Relaxed surfaces of ScHfTi2N4 (P63/mmc)

Miller indices refer to the conventional cell with roughly a = 3.1 Å, c = 20.4 Å. A slab's termination, or an adsorbate's site, needn't be the most stable one. Unless it was free, the lattice is the bulk crystal's, which may come from another functional.

A (10-10) slab (8 Hf, 32 N, 8 Sc and 16 Ti atoms), relaxed in RPBE with the first 48 atoms held:
64
Lattice="3.1026 0 0 0 20.623 0 0 0 30.2259" pbc="T T F"
Sc 0 0 11.083
Sc 0 10.311 11.083
N 0 14.066 11.083
N 0 16.869 11.083
N 1.551 1.341 11.978
N 1.551 8.97 11.978
Ti 1.551 12.867 11.978
Ti 1.551 18.068 11.978
Ti 0 2.555 12.874
Ti 0 7.756 12.874
N 0 11.653 12.874
Hf 0 15.467 12.874
N 0 19.282 12.874
Sc 1.551 0 13.769
N 1.551 3.754 13.769
N 1.551 6.557 13.769
Sc 1.551 10.311 13.769
N 1.551 14.066 13.769
N 1.551 16.869 13.769
N 0 1.341 14.665
Hf 0 5.156 14.665
N 0 8.97 14.665
Ti 0 12.867 14.665
Ti 0 18.068 14.665
Ti 1.551 2.555 15.561
Ti 1.551 7.756 15.561
N 1.551 11.653 15.561
Hf 1.551 15.467 15.561
N 1.551 19.282 15.561
Sc 0 0 16.456
N 0 3.754 16.456
N 0 6.557 16.456
Sc 0 10.311 16.456
N 0 14.066 16.456
N 0 16.869 16.456
N 1.551 1.341 17.352
Hf 1.551 5.156 17.352
N 1.551 8.97 17.352
Ti 1.551 12.867 17.352
Ti 1.551 18.068 17.352
Ti 0 2.555 18.248
Ti 0 7.756 18.248
N 0 11.653 18.248
N 0 19.282 18.248
Sc 1.551 0 19.143
N 1.551 3.754 19.143
N 1.551 6.557 19.143
Sc 1.551 10.311 19.143
Hf 0 15.467 7.678
N 1.551 14.032 8.361
N 1.551 16.902 8.361
Ti 0 12.925 9.438
Ti 0 18.009 9.438
N 1.551 11.641 10.143
N 1.551 19.293 10.143
Hf 1.551 15.467 10.197
Hf 0 5.156 20.029
N 0 1.33 20.083
N 0 8.982 20.083
Ti 1.551 2.614 20.788
Ti 1.551 7.698 20.788
N 0 3.721 21.865
N 0 6.591 21.865
Hf 1.551 5.156 22.548

A (10-10) slab (8 Hf, 32 N, 8 Sc and 16 Ti atoms), relaxed in RPBE with the first 32 atoms held:
64
Lattice="3.1026 0 0 0 20.623 0 0 0 30.2259" pbc="T T F"
Hf 0 15.467 6.428
N 1.551 14.032 7.111
N 1.551 16.902 7.111
Ti 0 12.925 8.188
Ti 0 18.009 8.188
N 1.551 11.641 8.893
Hf 1.551 15.467 8.947
N 1.551 19.293 8.893
Sc 0 0 9.833
Sc 0 10.311 9.833
N 0 14.066 9.833
N 0 16.869 9.833
N 1.551 1.341 10.728
N 1.551 8.97 10.728
Ti 1.551 12.867 10.728
Ti 1.551 18.068 10.728
Ti 0 2.555 11.624
Ti 0 7.756 11.624
N 0 11.653 11.624
Hf 0 15.467 11.624
N 0 19.282 11.624
Sc 1.551 0 12.519
N 1.551 3.754 12.519
N 1.551 6.557 12.519
Sc 1.551 10.311 12.519
N 1.551 14.066 12.519
N 1.551 16.869 12.519
N 0 1.341 13.415
Hf 0 5.156 13.415
N 0 8.97 13.415
Ti 0 12.867 13.415
Ti 0 18.068 13.415
Ti 1.551 2.543 14.309
Ti 1.551 7.768 14.309
N 1.551 11.644 14.328
N 1.551 19.29 14.328
Hf 1.551 15.467 14.457
Sc 0 0.048 15.2
N 0 3.762 15.188
N 0 6.549 15.188
Sc 0 10.264 15.2
N 0 14.027 15.259
N 0 16.908 15.259
Ti 1.551 12.741 15.967
Ti 1.551 18.193 15.967
N 1.551 1.309 16.129
Hf 1.551 5.156 16.093
N 1.551 9.002 16.129
Ti 0 2.529 16.927
Ti 0 7.782 16.927
N 0 11.659 16.977
N 0 19.276 16.977
Sc 1.551 0.021 17.885
N 1.551 3.739 17.86
N 1.551 6.572 17.86
Sc 1.551 10.29 17.885
Hf 0 5.156 18.746
N 0 1.335 18.811
N 0 8.977 18.811
Ti 1.551 2.622 19.506
Ti 1.551 7.689 19.506
N 0 3.72 20.58
N 0 6.592 20.58
Hf 1.551 5.156 21.261

A (10-10) slab with H added as an adsorbate (1 H, 16 Hf, 64 N, 16 Sc and 32 Ti atoms), relaxed in RPBE with the first 64 atoms held:
129
Lattice="6.2052 0 0 0 20.623 0 0 0 30.2259" pbc="T T F"
Hf 0 15.467 6.428
Hf 3.103 15.467 6.428
N 1.551 14.032 7.111
N 4.654 14.032 7.111
N 1.551 16.902 7.111
N 4.654 16.902 7.111
Ti 0 12.925 8.188
Ti 3.103 12.925 8.188
Ti 0 18.009 8.188
Ti 3.103 18.009 8.188
N 1.551 11.641 8.893
N 4.654 11.641 8.893
Hf 1.551 15.467 8.947
Hf 4.654 15.467 8.947
N 1.551 19.293 8.893
N 4.654 19.293 8.893
Sc 0 0 9.833
Sc 3.103 0 9.833
Sc 0 10.311 9.833
Sc 3.103 10.311 9.833
N 0 14.066 9.833
N 3.103 14.066 9.833
N 0 16.869 9.833
N 3.103 16.869 9.833
N 1.551 1.341 10.728
N 4.654 1.341 10.728
N 1.551 8.97 10.728
N 4.654 8.97 10.728
Ti 1.551 12.867 10.728
Ti 4.654 12.867 10.728
Ti 1.551 18.068 10.728
Ti 4.654 18.068 10.728
Ti 0 2.555 11.624
Ti 3.103 2.555 11.624
Ti 0 7.756 11.624
Ti 3.103 7.756 11.624
N 0 11.653 11.624
N 3.103 11.653 11.624
Hf 0 15.467 11.624
Hf 3.103 15.467 11.624
N 0 19.282 11.624
N 3.103 19.282 11.624
Sc 1.551 0 12.519
Sc 4.654 0 12.519
N 1.551 3.754 12.519
N 4.654 3.754 12.519
N 1.551 6.557 12.519
N 4.654 6.557 12.519
Sc 1.551 10.311 12.519
Sc 4.654 10.311 12.519
N 1.551 14.066 12.519
N 4.654 14.066 12.519
N 1.551 16.869 12.519
N 4.654 16.869 12.519
N 0 1.341 13.415
N 3.103 1.341 13.415
Hf 0 5.156 13.415
Hf 3.103 5.156 13.415
N 0 8.97 13.415
N 3.103 8.97 13.415
Ti 0 12.867 13.415
Ti 3.103 12.867 13.415
Ti 0 18.068 13.415
Ti 3.103 18.068 13.415
Ti 1.552 2.543 14.31
Ti 4.654 2.543 14.31
Ti 1.552 7.768 14.31
Ti 4.654 7.768 14.31
N 1.551 11.643 14.329
N 4.654 11.643 14.329
N 1.551 19.291 14.329
N 4.654 19.291 14.329
Hf 1.551 15.467 14.459
Hf 4.654 15.467 14.459
Sc 0 0.048 15.2
Sc 3.103 0.048 15.199
N 0 3.763 15.187
N 3.103 3.762 15.185
N 0 6.548 15.187
N 3.103 6.549 15.185
Sc 0 10.263 15.199
Sc 3.103 10.264 15.199
N 0 14.026 15.26
N 3.103 14.027 15.259
N 0 16.908 15.26
N 3.103 16.908 15.259
Ti 1.551 12.74 15.968
Ti 4.654 12.74 15.968
Ti 1.551 18.195 15.968
Ti 4.654 18.195 15.968
N 1.552 1.311 16.129
N 4.653 1.311 16.129
Hf 1.549 5.156 16.09
Hf 4.656 5.156 16.09
N 1.552 9.001 16.128
N 4.653 9.001 16.128
Ti 0 2.534 16.929
Ti 3.103 2.533 16.922
Ti 0 7.777 16.929
Ti 3.103 7.779 16.922
N 0 11.653 16.981
N 3.103 11.655 16.98
N 0 19.281 16.981
N 3.102 19.28 16.981
Sc 1.552 0.021 17.883
Sc 4.653 0.021 17.883
N 1.556 3.744 17.858
N 4.649 3.744 17.858
N 1.556 6.568 17.858
N 4.649 6.568 17.858
Sc 1.552 10.291 17.882
Sc 4.653 10.291 17.882
Hf 3.103 5.156 18.738
N 0 1.343 18.808
N 3.103 1.342 18.82
Hf 0 5.156 18.75
N 0 8.969 18.808
N 3.103 8.969 18.82
Ti 1.553 2.634 19.504
Ti 4.652 2.634 19.504
Ti 1.553 7.678 19.504
Ti 4.652 7.678 19.504
N 0 3.71 20.521
N 0 6.602 20.521
N 3.103 3.739 20.601
N 3.103 6.573 20.601
Hf 1.521 5.156 21.309
Hf 4.684 5.156 21.309
H 0 5.156 22.745

A (10-10) slab with H added as an adsorbate (1 H, 16 Hf, 64 N, 16 Sc and 32 Ti atoms), relaxed in RPBE with the first 64 atoms held:
129
Lattice="6.2052 0 0 0 20.623 0 0 0 30.2259" pbc="T T F"
Hf 0 15.467 6.428
Hf 3.103 15.467 6.428
N 1.551 14.032 7.111
N 4.654 14.032 7.111
N 1.551 16.902 7.111
N 4.654 16.902 7.111
Ti 0 12.925 8.188
Ti 3.103 12.925 8.188
Ti 0 18.009 8.188
Ti 3.103 18.009 8.188
N 1.551 11.641 8.893
N 4.654 11.641 8.893
Hf 1.551 15.467 8.947
Hf 4.654 15.467 8.947
N 1.551 19.293 8.893
N 4.654 19.293 8.893
Sc 0 0 9.833
Sc 3.103 0 9.833
Sc 0 10.311 9.833
Sc 3.103 10.311 9.833
N 0 14.066 9.833
N 3.103 14.066 9.833
N 0 16.869 9.833
N 3.103 16.869 9.833
N 1.551 1.341 10.728
N 4.654 1.341 10.728
N 1.551 8.97 10.728
N 4.654 8.97 10.728
Ti 1.551 12.867 10.728
Ti 4.654 12.867 10.728
Ti 1.551 18.068 10.728
Ti 4.654 18.068 10.728
Ti 0 2.555 11.624
Ti 3.103 2.555 11.624
Ti 0 7.756 11.624
Ti 3.103 7.756 11.624
N 0 11.653 11.624
N 3.103 11.653 11.624
Hf 0 15.467 11.624
Hf 3.103 15.467 11.624
N 0 19.282 11.624
N 3.103 19.282 11.624
Sc 1.551 0 12.519
Sc 4.654 0 12.519
N 1.551 3.754 12.519
N 4.654 3.754 12.519
N 1.551 6.557 12.519
N 4.654 6.557 12.519
Sc 1.551 10.311 12.519
Sc 4.654 10.311 12.519
N 1.551 14.066 12.519
N 4.654 14.066 12.519
N 1.551 16.869 12.519
N 4.654 16.869 12.519
N 0 1.341 13.415
N 3.103 1.341 13.415
Hf 0 5.156 13.415
Hf 3.103 5.156 13.415
N 0 8.97 13.415
N 3.103 8.97 13.415
Ti 0 12.867 13.415
Ti 3.103 12.867 13.415
Ti 0 18.068 13.415
Ti 3.103 18.068 13.415
Ti 1.551 2.545 14.31
Ti 4.654 2.543 14.311
Ti 1.551 7.766 14.31
Ti 4.654 7.768 14.311
N 1.551 11.642 14.329
N 4.654 11.642 14.329
N 1.551 19.292 14.329
N 4.654 19.292 14.329
Hf 1.551 15.467 14.458
Hf 4.654 15.467 14.459
Sc 0 0.048 15.2
Sc 3.102 0.048 15.2
N 0.001 3.761 15.187
N 3.102 3.761 15.187
N 0.001 6.55 15.187
N 3.102 6.55 15.187
Sc 0 10.263 15.2
Sc 3.102 10.263 15.2
N 0 14.027 15.26
N 3.103 14.027 15.26
N 0 16.908 15.26
N 3.103 16.908 15.26
Ti 1.551 12.74 15.968
Ti 4.654 12.74 15.968
Ti 1.551 18.195 15.968
Ti 4.654 18.194 15.968
N 1.551 1.311 16.13
N 4.654 1.311 16.127
Hf 1.551 5.156 16.095
Hf 4.654 5.156 16.086
N 1.551 9 16.13
N 4.654 9 16.127
Ti 0.003 2.535 16.934
Ti 3.1 2.535 16.934
Ti 0.003 7.777 16.934
Ti 3.1 7.777 16.934
N 0 11.654 16.98
N 3.103 11.654 16.98
N 0 19.281 16.98
N 3.103 19.281 16.98
Sc 1.551 0.022 17.886
Sc 4.654 0.02 17.884
N 1.551 3.742 17.864
N 4.654 3.745 17.854
N 1.551 6.57 17.864
N 4.654 6.567 17.853
Sc 1.551 10.289 17.886
Sc 4.654 10.291 17.884
Hf 3.112 5.156 18.733
Hf 6.196 5.156 18.733
N 3.105 1.339 18.817
N 6.203 1.339 18.817
N 3.105 8.972 18.817
N 6.203 8.972 18.817
Ti 1.551 2.633 19.514
Ti 4.654 2.618 19.501
Ti 1.551 7.679 19.514
Ti 4.654 7.694 19.501
N 0.001 3.735 20.577
N 3.102 3.735 20.577
N 0.001 6.576 20.577
N 3.102 6.576 20.577
Hf 4.654 5.156 21.235
Hf 1.551 5.155 21.329
H 1.551 5.156 23.247
